Relaxed structures: F-43m InAs(110) on I-42d CuInSe2(101)

3 cells of InAs(110) on 2 of CuInSe2(101), with [001] along [010]; the film is strained by +0.5% and −5.0% in the plane and +2.4% along its normal. The learned potential PET-MAD placed the film on the substrate, for up to three pairs of terminations. DFT then relaxed up to 6 Å on each side of the interface, with the rest of the substrate held and the rest of the film rigid, and the same atoms of each slab alone.

The interface (33 As, 20 Cu, 53 In and 40 Se atoms), relaxed in r2SCAN+rVV10:
146
Lattice="5.7861 0 0 0 12.9748 0 0 0 64" pbc="T T F"
Se 1.609 2.059 7.448
Se 4.502 8.546 7.448
Cu 0.001 0.68 8.222
Cu 2.894 7.167 8.222
Cu 0.295 3.376 8.816
Cu 3.188 9.863 8.816
Se 1.304 5.729 8.995
Se 4.197 12.217 8.995
In 2.775 1.387 9.64
In 5.669 7.874 9.64
Se 4.431 3.284 10.454
Se 1.538 9.772 10.454
In 2.871 5.309 11.044
In 5.764 11.796 11.044
Se 1.455 0.802 11.846
Se 4.348 7.289 11.846
Cu 0 2.654 12.338
Cu 2.893 9.141 12.338
Se 1.272 4.598 12.985
Se 4.165 11.085 12.985
Cu 2.893 0.055 13.633
Cu 0 6.542 13.633
Se 4.34 1.922 14.123
Se 1.446 8.409 14.123
In 2.893 3.944 14.927
In 0 10.431 14.927
Se 4.514 5.888 15.575
Se 1.621 12.376 15.575
In 0 1.345 16.222
In 2.893 7.833 16.222
Se 1.446 3.368 17.026
Se 4.34 9.855 17.026
Cu 0 5.234 17.517
Cu 2.893 11.721 17.517
Se 4.165 0.691 18.164
Se 1.272 7.178 18.164
Cu 2.893 2.635 18.811
Cu 0 9.123 18.811
Se 4.34 4.502 19.302
Se 1.446 10.989 19.302
In 0 0.037 20.106
In 2.893 6.524 20.106
Se 1.621 1.981 20.753
Se 4.514 8.469 20.753
In 0 3.926 21.401
In 2.893 10.413 21.401
Se 1.446 5.948 22.205
Se 4.34 12.435 22.205
Cu 2.893 1.327 22.695
Cu 0 7.814 22.695
Se 4.165 3.271 23.343
Se 1.272 9.759 23.343
Cu 2.893 5.216 23.99
Cu 0 11.703 23.99
Se 1.446 0.595 24.481
Se 4.34 7.082 24.481
In 0 2.617 25.285
In 2.893 9.104 25.285
Se 1.621 4.561 25.932
Se 4.514 11.049 25.932
In 2.893 0.018 26.58
In 0 6.506 26.58
Se 1.414 8.564 27.331
Se 4.388 1.98 27.433
Cu 2.934 3.848 27.821
Cu 5.767 10.42 27.892
Se 4.14 5.836 28.477
Se 1.274 12.335 28.559
Cu 2.952 7.878 29.013
Cu 5.729 1.219 29.344
Se 1.421 3.139 29.558
Se 4.419 9.637 29.715
In 0.123 5.318 30.317
In 2.863 11.552 30.468
Se 1.7 7.221 30.918
Se 4.394 0.523 31.357
In 2.853 2.675 31.634
In 5.602 8.708 31.97
Se 4.928 4.098 32.376
Se 1.105 11.117 32.433
In 3.794 0.225 34.233
As 2.221 2.303 34.191
As 1.969 6.582 34.153
In 3.888 8.348 34.158
As 2.644 10.795 34.27
In 3.542 4.591 34.617
As 5.286 0.059 36.395
As 5.204 8.779 36.44
In 0.992 10.869 36.393
In 0.819 2.3 36.462
In 1.026 6.696 36.543
As 5.274 4.528 36.561
In 3.839 0.099 38.64
As 2.34 2.254 38.629
In 3.809 4.419 38.703
As 2.405 6.619 38.744
In 3.848 8.795 38.672
As 2.342 10.931 38.654
As 5.256 0.118 40.877
In 0.936 2.28 40.878
As 5.256 4.443 40.877
In 0.936 6.605 40.878
As 5.256 8.768 40.877
In 0.936 10.93 40.878
In 3.829 0.118 43.081
As 2.363 2.281 43.081
In 3.829 4.443 43.081
As 2.363 6.606 43.081
In 3.829 8.768 43.081
As 2.363 10.931 43.081
As 5.256 0.118 45.284
In 0.936 2.28 45.285
As 5.256 4.443 45.284
In 0.936 6.605 45.285
As 5.256 8.768 45.284
In 0.936 10.93 45.285
In 3.829 0.118 47.488
As 2.363 2.281 47.487
In 3.829 4.443 47.488
As 2.363 6.606 47.487
In 3.829 8.768 47.488
As 2.363 10.931 47.487
As 5.256 0.118 49.691
In 0.936 2.28 49.691
As 5.256 4.443 49.691
In 0.936 6.605 49.691
As 5.256 8.768 49.691
In 0.936 10.93 49.691
In 3.806 0.122 51.859
As 2.332 2.285 51.916
In 3.806 4.447 51.859
As 2.332 6.61 51.916
In 3.806 8.772 51.859
As 2.332 10.935 51.916
As 5.261 0.127 54.057
As 5.261 4.452 54.057
As 5.261 8.777 54.057
In 0.948 2.289 54.178
In 0.948 6.614 54.178
In 0.948 10.939 54.178
In 3.383 0.127 55.845
In 3.383 4.452 55.845
In 3.383 8.777 55.845
As 2.112 2.289 56.569
As 2.112 6.614 56.569
As 2.112 10.939 56.569

The strained slab of F-43m InAs(110) alone (33 As and 33 In atoms), relaxed in r2SCAN+rVV10:
66
Lattice="5.7861 0 0 0 12.9748 0 0 0 35.84" pbc="T T F"
As 2.114 2.273 6.622
As 2.115 6.598 6.623
As 2.115 10.924 6.623
In 3.379 0.112 7.35
In 3.379 4.435 7.351
In 3.378 8.761 7.351
In 0.945 2.272 9.006
In 0.946 6.597 9.006
In 0.946 10.921 9.006
As 5.25 0.109 9.152
As 5.25 4.434 9.152
As 5.25 8.759 9.152
In 3.796 0.11 11.346
As 2.319 2.273 11.28
In 3.796 4.435 11.346
As 2.32 6.598 11.28
In 3.796 8.76 11.346
As 2.319 10.923 11.28
As 5.251 0.11 13.514
In 0.931 2.272 13.515
As 5.251 4.435 13.514
In 0.931 6.597 13.515
As 5.251 8.76 13.514
In 0.931 10.922 13.515
In 3.824 0.11 15.718
As 2.358 2.272 15.718
In 3.824 4.435 15.718
As 2.358 6.597 15.718
In 3.824 8.759 15.718
As 2.358 10.922 15.718
As 5.251 0.11 17.921
In 0.931 2.272 17.921
As 5.251 4.435 17.921
In 0.931 6.597 17.921
As 5.251 8.76 17.921
In 0.931 10.922 17.921
In 3.824 0.11 20.125
As 2.358 2.272 20.124
In 3.824 4.435 20.125
As 2.358 6.597 20.124
In 3.824 8.759 20.125
As 2.358 10.922 20.124
As 5.251 0.11 22.328
In 0.931 2.272 22.328
As 5.251 4.435 22.328
In 0.931 6.597 22.328
As 5.251 8.76 22.328
In 0.931 10.922 22.328
In 3.801 0.114 24.496
In 3.801 4.439 24.496
In 3.801 8.764 24.496
As 2.328 2.277 24.553
As 2.328 6.602 24.553
As 2.328 10.926 24.553
As 5.256 0.119 26.694
As 5.256 4.444 26.694
As 5.256 8.769 26.694
In 0.943 2.281 26.814
In 0.943 6.606 26.814
In 0.943 10.931 26.814
In 3.378 0.119 28.482
In 3.378 4.444 28.482
In 3.378 8.769 28.482
As 2.107 2.281 29.206
As 2.107 6.606 29.206
As 2.107 10.931 29.206

The interface (33 As, 20 Cu, 53 In and 40 Se atoms), relaxed in r2SCAN+rVV10:
146
Lattice="5.7861 0 0 0 12.9748 0 0 0 64" pbc="T T F"
Se 1.385 5.8 7.434
Se 4.278 12.288 7.434
Se 4.601 3.359 8.602
Se 1.708 9.846 8.602
In 3.33 1.174 8.81
In 0.437 7.661 8.81
In 2.916 5.156 9.377
In 0.023 11.643 9.377
Se 1.32 0.78 10.337
Se 4.214 7.267 10.337
Cu 5.642 2.715 10.659
Cu 2.749 9.202 10.659
Se 1.292 4.567 11.372
Se 4.185 11.055 11.372
Cu 2.911 0.029 12.001
Cu 0.018 6.517 12.001
Se 4.328 1.921 12.528
Se 1.435 8.408 12.528
In 2.893 3.944 13.323
In 0 10.431 13.323
Se 4.514 5.888 13.97
Se 1.621 12.376 13.97
In 0 1.345 14.618
In 2.893 7.833 14.618
Se 1.446 3.368 15.421
Se 4.34 9.855 15.421
Cu 0 5.234 15.912
Cu 2.893 11.721 15.912
Se 4.165 0.691 16.56
Se 1.272 7.178 16.56
Cu 2.893 2.635 17.207
Cu 0 9.123 17.207
Se 4.34 4.502 17.698
Se 1.446 10.989 17.698
In 0 0.037 18.502
In 2.893 6.524 18.502
Se 1.621 1.981 19.149
Se 4.514 8.469 19.149
In 0 3.926 19.796
In 2.893 10.413 19.796
Se 1.446 5.948 20.6
Se 4.34 12.435 20.6
Cu 2.893 1.327 21.091
Cu 0 7.814 21.091
Se 4.165 3.271 21.738
Se 1.272 9.759 21.738
Cu 2.893 5.216 22.386
Cu 0 11.703 22.386
Se 1.446 0.595 22.877
Se 4.34 7.082 22.877
In 0 2.617 23.681
In 2.893 9.104 23.681
Se 1.621 4.561 24.328
Se 4.514 11.049 24.328
In 2.893 0.018 24.975
In 0 6.506 24.975
Se 4.34 2.041 25.779
Se 1.446 8.528 25.779
Cu 2.893 3.907 26.27
Cu 0 10.395 26.27
Se 4.165 5.851 26.917
Se 1.272 12.339 26.917
Cu 2.956 7.861 27.547
Cu 5.706 1.236 27.605
Se 1.483 3.066 27.999
Se 4.363 9.697 28.14
In 0.133 5.159 28.672
In 2.882 11.705 28.925
Se 1.415 7.272 29.336
Se 4.665 0.573 29.667
In 3.085 2.591 29.999
In 5.54 9.094 30.444
Cu 3.039 6.391 30.73
Se 4.52 4.62 30.755
Se 1.298 11.254 31.008
Cu 0.366 0.35 31.788
Se 3.538 8.255 32.048
Se 1.961 2.205 32.259
Cu 0.477 3.965 32.256
Cu 1.694 9.597 32.648
As 5.317 0.501 33.999
As 5.452 4.869 34.2
In 3.886 2.703 34.272
In 4.355 7.205 34.388
As 0.153 9.291 34.366
In 4.28 11.247 34.724
In 0.981 0.577 36.26
In 1.053 4.891 36.415
As 2.651 7.025 36.428
As 2.488 2.704 36.478
As 2.538 11.43 36.613
In 1.234 9.191 36.712
As 5.535 0.598 38.629
In 3.981 2.703 38.666
As 5.487 4.862 38.68
In 3.996 6.995 38.687
As 5.41 9.205 38.748
In 4.052 11.452 38.748
In 1.109 0.561 40.893
As 2.574 2.724 40.893
In 1.109 4.886 40.893
As 2.574 7.049 40.893
In 1.109 9.211 40.893
As 2.574 11.373 40.893
As 5.467 0.561 43.096
In 4.002 2.723 43.097
As 5.467 4.886 43.096
In 4.002 7.048 43.097
As 5.467 9.211 43.096
In 4.002 11.373 43.097
In 1.109 0.561 45.3
As 2.574 2.724 45.3
In 1.109 4.886 45.3
As 2.574 7.049 45.3
In 1.109 9.211 45.3
As 2.574 11.373 45.3
As 5.467 0.561 47.503
In 4.002 2.723 47.504
As 5.467 4.886 47.503
In 4.002 7.048 47.504
As 5.467 9.211 47.503
In 4.002 11.373 47.504
In 1.109 0.561 49.707
As 2.574 2.724 49.706
In 1.109 4.886 49.707
As 2.574 7.049 49.706
In 1.109 9.211 49.707
As 2.574 11.373 49.706
As 5.498 0.565 51.932
In 4.025 2.727 51.874
As 5.498 4.89 51.932
In 4.025 7.052 51.874
As 5.498 9.215 51.932
In 4.025 11.377 51.874
As 2.57 2.733 54.072
As 2.57 7.058 54.072
As 2.57 11.382 54.072
In 1.096 0.57 54.193
In 1.096 4.895 54.193
In 1.096 9.22 54.193
In 4.447 2.732 55.861
In 4.447 7.057 55.861
In 4.447 11.382 55.861
As 5.718 0.57 56.585
As 5.718 4.894 56.585
As 5.718 9.22 56.585
